Relaxed structures: Fm-3m ScS(100) on R-3m Bi(01-12)

8 cells of ScS(100) on 5 of Bi(01-12), with [010] along [4-3-11]; the film is strained by +2.9% and −2.8% in the plane and +0.2% along its normal. The learned potential PET-MAD placed the film on the substrate, for up to three pairs of terminations. DFT then relaxed up to 6 Å on each side of the interface, with the rest of the substrate held and the rest of the film rigid, and the same atoms of each slab alone.

The interface (40 Bi, 40 S and 40 Sc atoms), relaxed in r2SCAN+rVV10:
120
Lattice="-9.0474 4.7916 0 -4.5237 -9.5832 0 0 0 38.4" pbc="T T F"
Bi -9.057 -6.556 7.634
Bi -4.533 -6.556 7.634
Bi -9.057 -1.764 7.634
Bi -4.533 -1.764 7.634
Bi -9.057 3.027 7.634
Bi -11.318 -4.536 7.697
Bi -6.794 -4.536 7.697
Bi -2.271 -4.536 7.697
Bi -6.794 0.256 7.697
Bi -2.271 0.256 7.697
Bi -9.055 -6.973 10.71
Bi -4.531 -6.974 10.71
Bi -11.317 -4.241 10.747
Bi -6.793 -4.241 10.747
Bi -2.27 -4.241 10.747
Bi -9.055 -2.182 10.71
Bi -4.531 -2.182 10.71
Bi -6.793 0.551 10.747
Bi -2.27 0.551 10.747
Bi -9.055 2.61 10.71
Bi -9.028 -6.604 13.999
Bi -4.512 -6.569 14.047
Bi -8.998 -1.786 14.038
Bi -4.482 -1.763 14.025
Bi -6.773 0.309 14.034
Bi -2.247 0.298 14.008
Bi -9.036 2.986 13.975
Bi -11.32 -4.538 14.051
Bi -6.812 -4.505 14.069
Bi -2.247 -4.512 14.085
Bi -4.442 -6.823 17.189
Bi -2.292 -4.255 17.243
Bi -6.743 -4.177 17.225
Bi -9.038 -2.089 17.202
Bi -9.139 2.761 17.237
Bi -9.07 -6.844 17.274
Bi -2.107 0.544 17.263
Bi -6.698 0.575 17.274
Bi -11.242 -4.275 17.372
Bi -4.531 -1.997 17.37
Sc -6.751 -6.687 19.487
Sc -9.004 0.498 19.501
Sc -3.34 -5.477 20.415
S -5.604 -4.33 20.442
Sc -7.87 -3.094 20.449
S -10.136 -1.853 20.441
Sc -1.089 -0.69 20.376
Sc -5.609 1.705 20.392
S -7.861 2.88 20.443
S -4.546 -7.866 20.469
S -8.94 -5.479 20.467
Sc -11.267 -4.284 20.459
S -2.151 -3.093 20.477
Sc -4.481 -1.895 20.46
S -6.805 -0.7 20.47
S -3.363 0.526 20.453
Sc -4.462 -7.895 23.029
Sc -9.02 -5.471 23.028
S -3.347 -5.483 23.027
S -11.263 -4.282 23.041
Sc -5.6 -4.253 23.015
S -7.871 -3.088 23.045
Sc -2.233 -3.07 23.032
Sc -10.143 -1.925 23.015
S -4.482 -1.893 23.042
Sc -6.725 -0.705 23.03
S -1.086 -0.691 23.018
S -9.001 0.51 23.049
Sc -3.366 0.467 23.021
S -5.611 1.704 23.027
Sc -7.854 2.942 23.016
S -6.743 -6.685 23.051
S -4.479 -7.88 25.65
Sc -6.741 -6.682 25.65
S -9.003 -5.484 25.65
Sc -3.348 -5.484 25.65
Sc -11.264 -4.286 25.65
S -5.61 -4.286 25.65
Sc -7.872 -3.088 25.65
S -2.217 -3.088 25.65
S -10.134 -1.89 25.65
Sc -4.479 -1.89 25.65
S -6.741 -0.692 25.65
Sc -1.086 -0.692 25.65
Sc -9.003 0.506 25.65
S -3.348 0.506 25.65
Sc -5.61 1.704 25.65
S -7.872 2.901 25.65
S -6.742 -6.687 28.193
S -3.349 -5.489 28.193
S -11.266 -4.291 28.193
S -7.873 -3.093 28.193
S -4.48 -1.895 28.193
S -1.087 -0.697 28.193
S -9.004 0.501 28.193
S -5.611 1.699 28.193
Sc -4.478 -7.883 28.278
Sc -9.002 -5.488 28.278
Sc -5.609 -4.29 28.278
Sc -2.216 -3.092 28.278
Sc -10.133 -1.894 28.278
Sc -6.74 -0.696 28.278
Sc -3.347 0.502 28.278
Sc -7.871 2.898 28.278
Sc -6.74 -6.686 30.654
Sc -3.347 -5.488 30.654
Sc -11.264 -4.29 30.654
Sc -7.871 -3.092 30.654
Sc -4.478 -1.894 30.654
Sc -1.086 -0.697 30.654
Sc -9.002 0.501 30.654
Sc -5.609 1.699 30.654
S -4.479 -7.884 30.961
S -9.002 -5.488 30.961
S -5.609 -4.29 30.961
S -2.217 -3.092 30.961
S -10.133 -1.895 30.961
S -6.74 -0.697 30.961
S -3.348 0.501 30.961
S -7.871 2.897 30.961

The strained slab of Fm-3m ScS(100) alone (40 S and 40 Sc atoms), relaxed in r2SCAN+rVV10:
80
Lattice="-9.0474 4.7916 0 -4.5237 -9.5832 0 0 0 24" pbc="T T F"
S -4.482 -7.87 6.64
S -9.006 -5.475 6.64
S -5.613 -4.277 6.64
S -2.22 -3.079 6.64
S -10.137 -1.881 6.64
S -6.744 -0.683 6.64
S -3.351 0.515 6.64
S -7.875 2.911 6.64
Sc -6.744 -6.673 6.981
Sc -3.351 -5.475 6.981
Sc -11.268 -4.277 6.981
Sc -7.875 -3.079 6.981
Sc -4.482 -1.881 6.981
Sc -1.089 -0.683 6.981
Sc -9.006 0.515 6.981
Sc -5.613 1.713 6.981
Sc -4.482 -7.87 9.331
Sc -9.006 -5.474 9.331
Sc -5.613 -4.276 9.331
Sc -2.221 -3.078 9.331
Sc -10.137 -1.881 9.331
Sc -6.744 -0.683 9.331
Sc -3.352 0.515 9.331
Sc -7.875 2.911 9.331
S -6.744 -6.672 9.453
S -3.352 -5.474 9.453
S -11.268 -4.276 9.453
S -7.875 -3.078 9.453
S -4.483 -1.88 9.453
S -1.09 -0.682 9.453
S -9.006 0.516 9.453
S -5.614 1.713 9.453
S -4.483 -7.867 12.003
Sc -6.744 -6.669 12.003
S -9.006 -5.471 12.003
Sc -3.352 -5.471 12.003
Sc -11.268 -4.273 12.003
S -5.614 -4.273 12.003
Sc -7.875 -3.075 12.003
S -2.221 -3.075 12.003
S -10.137 -1.877 12.003
Sc -4.483 -1.877 12.003
S -6.744 -0.679 12.003
Sc -1.09 -0.679 12.003
Sc -9.006 0.519 12.003
S -3.352 0.519 12.003
Sc -5.614 1.717 12.003
S -7.875 2.914 12.003
S -6.746 -6.674 14.545
S -3.353 -5.476 14.545
S -11.269 -4.278 14.545
S -7.877 -3.08 14.545
S -4.484 -1.882 14.545
S -1.091 -0.684 14.545
S -9.007 0.514 14.545
S -5.615 1.712 14.545
Sc -4.481 -7.871 14.63
Sc -9.005 -5.475 14.63
Sc -5.612 -4.277 14.63
Sc -2.22 -3.079 14.63
Sc -10.136 -1.881 14.63
Sc -6.743 -0.683 14.63
Sc -3.351 0.515 14.63
Sc -7.874 2.911 14.63
Sc -6.744 -6.673 17.007
Sc -3.351 -5.475 17.007
Sc -11.267 -4.277 17.007
Sc -7.875 -3.079 17.007
Sc -4.482 -1.882 17.007
Sc -1.089 -0.684 17.007
Sc -9.006 0.514 17.007
Sc -5.613 1.712 17.007
S -4.482 -7.871 17.314
S -9.006 -5.475 17.314
S -5.613 -4.278 17.314
S -2.22 -3.08 17.314
S -10.137 -1.882 17.314
S -6.744 -0.684 17.314
S -3.351 0.514 17.314
S -7.875 2.91 17.314
